Relaxed structures from a DFT study of Be on In's site at the In core of the 90° Shockley partial in InP (F-43m)

They can include metastable forms and reference structures, such as a clean host or a free molecule. Learned potentials proposed many of the starting structures, and made any amorphous part.

The defect in the dipole's cell (BeIn287P288, net moment 1 μB), relaxed in r2SCAN:
576
Lattice="20.4103 -20.5032 0.021 22.9027 20.5032 -0.0398 0 0 16.707" pbc="T T T"
P 11.414 -10.665 0.023
P 18.673 -10.676 0.007
In 21.087 -9.824 0.004
P 21.135 -7.263 0.007
P 28.302 -7.274 0
In 23.546 -6.401 0.003
In 30.701 -6.433 0.019
P 30.775 -3.872 0.003
P 37.693 -3.92 -0.005
P 23.69 -3.84 0
In 18.928 -2.985 0.002
P 36.878 2.938 -0.007
P 22.066 2.99 -0.008
P 15.003 3.11 0.002
In 10.284 3.94 -0.003
In 17.383 3.909 0.007
In 24.488 3.866 -0.013
P 17.441 6.45 0.008
P 24.598 6.423 -0.007
P 31.88 6.362 0.033
In 12.661 7.271 -0.008
In 19.835 7.29 -0.002
In 27.021 7.269 -0.003
In 34.304 7.25 -0.007
P 12.651 9.805 -0.01
P 19.844 9.84 0.002
P 27.053 9.833 -0.009
In 15.047 10.639 0.033
In 22.241 10.702 -0.011
In 29.472 10.69 0.001
P 22.192 13.259 -0.018
P 29.438 13.257 -0.02
In 17.392 14.038 -0.006
In 24.597 14.116 -0.026
In 19.639 17.5 -0.033
In 31.871 3.777 0.101
P 15.008 13.183 0.081
In 14.533 0.601 0.219
In 33.175 -3.068 0.262
P 33.926 -0.614 0.875
In 12.059 0.604 1.549
P 36.004 -0.612 1.767
In 12.67 -6.312 2.039
P 12.758 -3.73 1.951
P 30.033 -0.493 1.999
In 25.374 0.444 1.995
In 40.881 0.447 2.028
P 11.433 3.048 2.05
In 6.737 3.916 2.048
In 9.06 7.301 2.047
In 23.236 17.519 2.042
P 22.893 20.07 2.008
P 17.632 -17.507 2.087
In 20.041 -16.65 2.086
P 19.916 -14.095 2.089
P 27.082 -14.047 2.07
In 15.027 -13.267 2.099
In 22.321 -13.242 2.086
P 15.034 -10.684 2.096
P 22.287 -10.685 2.088
P 29.45 -10.667 2.083
In 31.861 -9.886 2.093
In 10.209 -9.756 2.111
In 17.461 -9.824 2.098
In 24.688 -9.828 2.083
P 31.848 -7.353 2.092
P 17.514 -7.254 2.103
P 24.721 -7.273 2.086
P 10.222 -7.163 2.094
In 19.942 -6.404 2.097
In 27.121 -6.422 2.083
P 27.223 -3.865 2.076
P 5.232 -3.81 2.1
P 20.093 -3.842 2.103
In 36.519 -3.119 2.1
In 22.521 -2.97 2.086
In 29.621 -3.033 2.087
In 7.651 -2.906 2.119
In 15.283 -2.93 2.067
P 15.895 -0.438 2.127
P 22.927 -0.427 2.062
In 4.798 0.438 2.11
In 18.272 0.431 2.113
P 4.388 2.98 2.067
P 18.508 2.986 2.092
P 25.704 2.992 2.063
In 35.544 3.715 2.083
In 28.164 3.822 2.069
In 20.903 3.859 2.088
In 13.796 3.959 2.067
P 35.506 6.32 2.069
P 21.005 6.415 2.087
P 28.241 6.394 2.078
P 13.846 6.487 2.093
In 30.676 7.242 2.125
In 16.253 7.276 2.099
In 23.408 7.284 2.084
P 16.249 9.817 2.115
P 23.438 9.844 2.081
P 30.702 9.827 2.09
In 18.641 10.674 2.092
In 25.849 10.702 2.079
P 18.59 13.224 2.09
P 25.815 13.265 2.069
In 20.977 14.095 2.072
In 28.229 14.132 2.074
P 20.849 16.65 2.053
In 34.23 -6.524 2.215
P 7.256 -0.359 2.175
P 33.033 2.88 2.237
P 34.169 -3.992 2.383
In 32.355 0.4 2.631
P 12.335 -0.432 3.899
In 28.824 0.425 4.039
In 37.121 0.424 3.985
In 11.629 -2.896 4.101
P 3.551 -0.446 4.146
P 26.432 -0.44 4.135
P 39.61 -0.432 4.058
In 1.143 0.435 4.14
P 14.928 2.977 4.133
P 7.872 3.109 4.143
In 39.292 3.839 4.131
In 10.256 3.955 4.137
P 10.257 6.492 4.13
P 24.442 16.651 4.137
In 19.649 17.532 4.133
P 21.226 -17.518 4.179
In 23.62 -16.655 4.18
P 16.279 -14.101 4.18
P 23.505 -14.103 4.178
In 18.698 -13.247 4.177
In 25.895 -13.241 4.177
P 11.414 -10.67 4.193
P 18.678 -10.685 4.179
P 25.854 -10.693 4.178
In 28.248 -9.86 4.175
In 13.83 -9.771 4.176
In 21.092 -9.831 4.178
P 21.139 -7.271 4.179
P 28.249 -7.323 4.177
P 13.857 -7.183 4.162
In 30.662 -6.581 4.185
In 16.307 -6.367 4.188
In 23.548 -6.41 4.176
In 9.024 -6.232 4.19
P 30.642 -4.062 4.16
P 23.683 -3.852 4.172
P 37.711 -3.894 4.199
P 16.426 -3.801 4.2
P 9.056 -3.62 4.19
In 3.941 -2.99 4.177
In 18.896 -2.966 4.187
In 26.091 -2.988 4.164
P 19.345 -0.433 4.243
In 14.727 0.407 4.217
In 21.779 0.438 4.182
P 29.354 2.947 4.181
P 22.084 2.988 4.17
P 36.858 2.972 4.152
In 17.318 3.839 4.172
In 24.505 3.857 4.157
P 17.411 6.395 4.185
P 24.614 6.421 4.165
P 31.875 6.355 4.235
In 34.305 7.24 4.161
In 12.655 7.301 4.179
In 19.807 7.257 4.175
In 27.035 7.282 4.164
P 12.644 9.835 4.177
P 19.829 9.811 4.176
P 27.078 9.852 4.162
In 15.054 10.626 4.211
In 22.225 10.682 4.17
In 29.5 10.734 4.171
P 22.176 13.239 4.161
P 29.507 13.318 4.155
In 17.396 14.056 4.185
In 24.577 14.096 4.154
In 31.855 3.77 4.321
P 15.029 13.161 4.257
In 8.353 0.592 4.35
In 32.932 -3.111 4.462
P 32.247 -0.631 5.105
In 10.822 0.593 5.655
P 30.169 -0.632 5.95
P 36.139 -0.489 6.134
In 29.584 -3.124 6.236
In 40.838 0.434 6.153
P 11.432 3.036 6.183
In 13.82 3.865 6.231
In 28.13 3.854 6.243
P 13.837 6.417 6.245
In 9.06 7.292 6.226
P 25.802 13.244 6.24
In 20.972 14.098 6.248
In 28.215 14.107 6.236
P 20.839 16.655 6.227
In 23.226 17.524 6.225
P 22.871 20.075 6.189
P 17.604 -17.516 6.265
In 20.018 -16.659 6.268
P 19.904 -14.101 6.271
P 27.081 -14.063 6.275
In 15.069 -13.222 6.27
In 22.31 -13.249 6.27
P 15.05 -10.651 6.262
P 22.278 -10.691 6.271
P 29.45 -10.67 6.264
In 31.855 -9.866 6.289
In 10.211 -9.759 6.281
In 17.477 -9.814 6.266
In 24.68 -9.838 6.272
P 17.526 -7.252 6.262
P 24.708 -7.283 6.27
P 31.847 -7.33 6.296
P 10.221 -7.166 6.28
In 27.11 -6.452 6.272
In 19.951 -6.404 6.267
In 12.663 -6.3 6.272
P 27.189 -3.899 6.265
P 5.202 -3.843 6.256
P 20.099 -3.847 6.264
P 12.731 -3.713 6.284
In 22.525 -2.978 6.262
In 36.508 -3.033 6.269
In 7.607 -2.912 6.263
In 15.239 -2.918 6.31
P 6.995 -0.42 6.307
P 22.929 -0.437 6.273
In 4.625 0.428 6.274
In 18.117 0.435 6.322
In 25.343 0.458 6.252
P 4.375 2.984 6.252
P 18.483 2.979 6.264
P 25.685 3.003 6.257
In 20.891 3.844 6.255
In 35.637 3.842 6.275
In 6.741 3.894 6.255
P 20.998 6.403 6.262
P 28.23 6.417 6.26
P 35.555 6.407 6.251
In 16.233 7.253 6.273
In 23.404 7.269 6.252
In 30.664 7.267 6.302
P 16.243 9.799 6.296
P 23.433 9.829 6.255
P 30.698 9.844 6.267
In 18.636 10.655 6.265
In 25.844 10.684 6.25
P 18.593 13.205 6.263
In 34.239 -6.516 6.359
P 15.656 -0.382 6.438
P 33.218 2.94 6.416
P 34.19 -3.978 6.464
In 33.834 0.452 6.806
P 10.53 -0.439 8.028
In 29.116 0.433 8.182
In 37.359 0.398 8.183
P 13.886 -7.217 8.34
P 37.692 -3.922 8.348
In 26.098 -2.96 8.345
In 11.254 -2.901 8.269
P 26.623 -0.432 8.266
P 39.756 -0.448 8.284
In 21.744 0.44 8.345
P 36.877 2.937 8.347
P 7.927 2.998 8.32
P 29.389 2.976 8.309
P 14.995 3.101 8.344
In 10.275 3.921 8.255
In 24.485 3.864 8.344
In 39.288 3.85 8.326
P 24.596 6.42 8.348
P 10.252 6.458 8.305
In 12.655 7.261 8.325
In 34.305 7.251 8.343
P 12.648 9.798 8.34
P 27.052 9.829 8.345
In 22.236 10.694 8.344
P 22.183 13.251 8.338
P 29.437 13.252 8.334
In 17.391 14.036 8.347
In 24.586 14.104 8.33
P 24.456 16.66 8.313
In 19.638 17.499 8.321
P 21.221 -17.519 8.358
In 23.616 -16.655 8.362
P 16.278 -14.091 8.363
P 23.511 -14.099 8.359
In 18.697 -13.238 8.361
In 25.902 -13.229 8.366
P 11.415 -10.664 8.371
P 18.673 -10.676 8.36
P 25.877 -10.676 8.361
In 13.838 -9.793 8.357
In 21.087 -9.824 8.359
In 28.277 -9.831 8.359
P 21.135 -7.263 8.36
P 28.303 -7.277 8.361
In 16.33 -6.397 8.357
In 23.545 -6.401 8.357
In 30.701 -6.433 8.376
In 8.94 -6.35 8.371
P 30.777 -3.872 8.358
P 8.832 -3.788 8.38
P 16.476 -3.84 8.357
P 23.69 -3.84 8.354
In 3.962 -2.982 8.352
In 18.924 -2.987 8.36
P 3.538 -0.444 8.394
P 19.329 -0.448 8.375
In 1.114 0.431 8.352
In 8.152 0.433 8.409
P 22.063 2.988 8.351
In 17.374 3.902 8.354
P 17.436 6.443 8.363
P 31.881 6.362 8.386
In 19.83 7.284 8.351
In 27.019 7.266 8.352
P 19.839 9.834 8.357
In 15.043 10.636 8.382
In 29.471 10.687 8.357
P 15.006 13.18 8.434
In 31.872 3.777 8.454
In 33.179 -3.07 8.617
In 14.546 0.59 8.565
P 33.93 -0.614 9.227
In 12.019 0.646 9.759
P 36.006 -0.617 10.115
P 12.734 -3.687 10.306
P 11.436 3.068 10.335
P 17.624 -17.508 10.446
In 20.032 -16.649 10.447
P 19.911 -14.094 10.446
P 27.092 -14.109 10.443
In 22.315 -13.241 10.445
P 15.034 -10.684 10.448
P 22.284 -10.684 10.444
P 29.451 -10.704 10.443
In 31.856 -9.901 10.445
In 24.684 -9.825 10.443
P 31.845 -7.366 10.446
P 24.72 -7.27 10.442
P 10.231 -7.175 10.446
In 27.121 -6.423 10.441
In 12.664 -6.281 10.396
P 27.225 -3.866 10.43
In 22.521 -2.97 10.439
In 29.622 -3.034 10.441
In 15.269 -2.944 10.425
P 30.037 -0.494 10.351
P 22.929 -0.428 10.422
In 25.375 0.445 10.35
In 40.857 0.445 10.4
P 4.396 2.973 10.42
P 18.491 2.982 10.446
P 25.704 2.992 10.419
In 35.543 3.715 10.435
In 6.78 3.842 10.428
In 28.164 3.822 10.423
In 20.892 3.854 10.443
In 13.797 3.97 10.401
P 35.505 6.319 10.42
P 21 6.411 10.441
P 28.241 6.393 10.433
P 13.838 6.492 10.437
In 9.065 7.256 10.404
In 23.403 7.281 10.438
P 23.436 9.841 10.435
P 30.703 9.826 10.445
In 18.636 10.67 10.447
In 25.847 10.702 10.432
P 18.585 13.22 10.445
P 25.815 13.265 10.422
In 20.971 14.091 10.428
In 28.23 14.136 10.423
P 20.841 16.645 10.41
In 23.226 17.515 10.401
P 22.86 20.062 10.401
In 15.025 -13.267 10.452
In 10.214 -9.765 10.463
In 17.461 -9.826 10.451
P 17.515 -7.257 10.458
In 19.942 -6.406 10.451
P 5.228 -3.803 10.454
P 20.094 -3.845 10.458
In 36.517 -3.126 10.454
In 7.634 -2.864 10.511
P 15.841 -0.445 10.517
In 4.771 0.424 10.453
In 18.233 0.429 10.491
In 30.676 7.241 10.479
In 16.247 7.275 10.451
P 16.244 9.815 10.468
In 34.225 -6.532 10.569
P 33.033 2.879 10.59
P 34.166 -3.998 10.738
P 7.254 -0.308 10.68
In 32.359 0.398 10.986
P 12.089 -0.351 12.259
In 37.104 0.422 12.346
P 39.589 -0.438 12.425
In 28.828 0.424 12.391
In 10.232 3.805 12.435
P 21.233 -17.517 12.533
In 23.631 -16.661 12.529
P 16.275 -14.103 12.534
P 23.506 -14.107 12.532
In 25.898 -13.252 12.523
In 18.693 -13.247 12.533
P 11.417 -10.677 12.545
P 18.675 -10.686 12.533
P 25.855 -10.703 12.529
In 28.251 -9.874 12.526
In 13.83 -9.769 12.526
In 21.088 -9.832 12.532
P 21.138 -7.273 12.533
P 28.25 -7.335 12.53
P 13.859 -7.18 12.506
In 30.661 -6.588 12.538
In 16.311 -6.37 12.543
In 23.545 -6.406 12.528
In 9.025 -6.263 12.537
P 30.641 -4.068 12.513
P 23.684 -3.85 12.524
P 9.062 -3.662 12.525
In 3.939 -2.984 12.529
In 18.896 -2.97 12.54
In 26.091 -2.986 12.516
In 11.595 -2.881 12.462
P 3.562 -0.443 12.52
P 26.437 -0.44 12.487
In 1.152 0.438 12.509
In 21.772 0.437 12.537
Be 7.669 0.707 12.517
P 7.879 2.833 12.5
P 29.355 2.947 12.534
P 14.897 2.983 12.485
P 22.078 2.987 12.524
P 36.852 2.97 12.507
In 17.304 3.833 12.526
In 39.286 3.838 12.487
In 24.501 3.857 12.51
P 10.231 6.37 12.487
P 17.402 6.391 12.537
P 24.612 6.421 12.519
In 34.307 7.235 12.515
In 12.618 7.254 12.523
In 19.802 7.253 12.529
In 27.033 7.281 12.517
P 12.625 9.797 12.53
P 19.827 9.808 12.53
P 27.077 9.852 12.516
In 22.224 10.681 12.523
In 29.498 10.732 12.525
P 22.177 13.238 12.516
P 29.504 13.316 12.506
In 17.386 14.046 12.539
In 24.579 14.097 12.508
P 24.443 16.652 12.492
In 19.64 17.527 12.489
P 37.703 -3.903 12.555
P 16.427 -3.804 12.554
P 19.335 -0.435 12.602
In 14.6 0.42 12.553
P 31.876 6.354 12.589
In 15.035 10.605 12.563
P 15.019 13.144 12.611
In 31.855 3.769 12.674
In 32.93 -3.114 12.817
P 32.246 -0.634 13.459
P 30.167 -0.634 14.304
P 7.265 -0.295 14.377
In 11.347 0.63 14.434
In 7.646 -2.857 14.547
P 36.129 -0.492 14.495
In 40.836 0.435 14.509
P 22.873 20.075 14.547
P 17.607 -17.515 14.618
In 20.022 -16.66 14.619
P 19.902 -14.102 14.624
P 27.093 -14.096 14.606
In 22.308 -13.25 14.619
In 15.067 -13.224 14.623
P 15.049 -10.654 14.611
P 22.276 -10.692 14.623
P 29.453 -10.696 14.612
In 31.853 -9.877 14.641
In 10.215 -9.771 14.634
In 17.476 -9.817 14.62
In 24.675 -9.833 14.615
P 17.528 -7.255 14.616
P 24.706 -7.28 14.62
P 31.844 -7.34 14.649
P 10.228 -7.18 14.628
In 27.109 -6.452 14.619
In 19.953 -6.406 14.62
In 12.667 -6.309 14.617
P 20.102 -3.85 14.615
P 27.187 -3.9 14.616
P 5.24 -3.8 14.604
P 12.737 -3.715 14.619
In 29.582 -3.126 14.588
In 22.527 -2.979 14.615
In 36.503 -3.036 14.625
P 22.937 -0.439 14.619
In 4.778 0.433 14.572
In 25.348 0.459 14.602
P 4.404 2.979 14.594
P 18.473 2.979 14.617
P 25.686 3.004 14.608
P 11.434 3.12 14.581
In 20.886 3.844 14.607
In 35.634 3.841 14.631
In 6.782 3.858 14.557
In 13.863 3.909 14.6
In 28.13 3.854 14.596
P 13.833 6.445 14.603
P 20.999 6.405 14.614
P 28.231 6.417 14.613
P 35.553 6.406 14.607
In 9.067 7.262 14.57
In 16.238 7.262 14.627
In 23.405 7.274 14.605
P 16.242 9.805 14.65
P 23.44 9.837 14.608
P 30.698 9.843 14.619
In 18.637 10.658 14.617
In 25.852 10.698 14.603
P 18.594 13.207 14.617
P 25.82 13.264 14.593
In 20.974 14.1 14.6
In 28.235 14.137 14.588
P 20.842 16.657 14.58
In 23.23 17.526 14.578
In 34.236 -6.522 14.713
In 15.244 -2.913 14.661
In 18.082 0.437 14.664
In 30.664 7.266 14.655
P 34.187 -3.983 14.819
P 15.598 -0.364 14.762
P 33.215 2.939 14.77
In 33.823 0.451 15.166
P 10.537 -0.491 16.524
In 29.116 0.432 16.535
In 37.356 0.399 16.54
In 11.284 -2.98 16.633
P 26.623 -0.433 16.619
P 39.753 -0.448 16.637
P 21.236 -17.521 16.702
In 23.629 -16.658 16.701
P 16.278 -14.09 16.716
P 23.515 -14.101 16.703
In 18.697 -13.239 16.715
In 25.901 -13.222 16.685
P 25.877 -10.67 16.697
In 13.84 -9.801 16.707
In 28.277 -9.827 16.697
P 13.89 -7.227 16.684
In 8.942 -6.355 16.709
In 16.332 -6.396 16.707
P 8.838 -3.789 16.683
P 16.479 -3.838 16.704
In 3.985 -2.969 16.703
In 26.098 -2.96 16.698
P 3.643 -0.419 16.693
P 19.337 -0.447 16.696
In 1.184 0.432 16.671
In 21.75 0.442 16.684
In 8.158 0.49 16.652
P 7.927 3.037 16.677
P 29.389 2.976 16.662
In 39.29 3.85 16.679
P 10.257 6.471 16.671
P 24.476 16.674 16.663
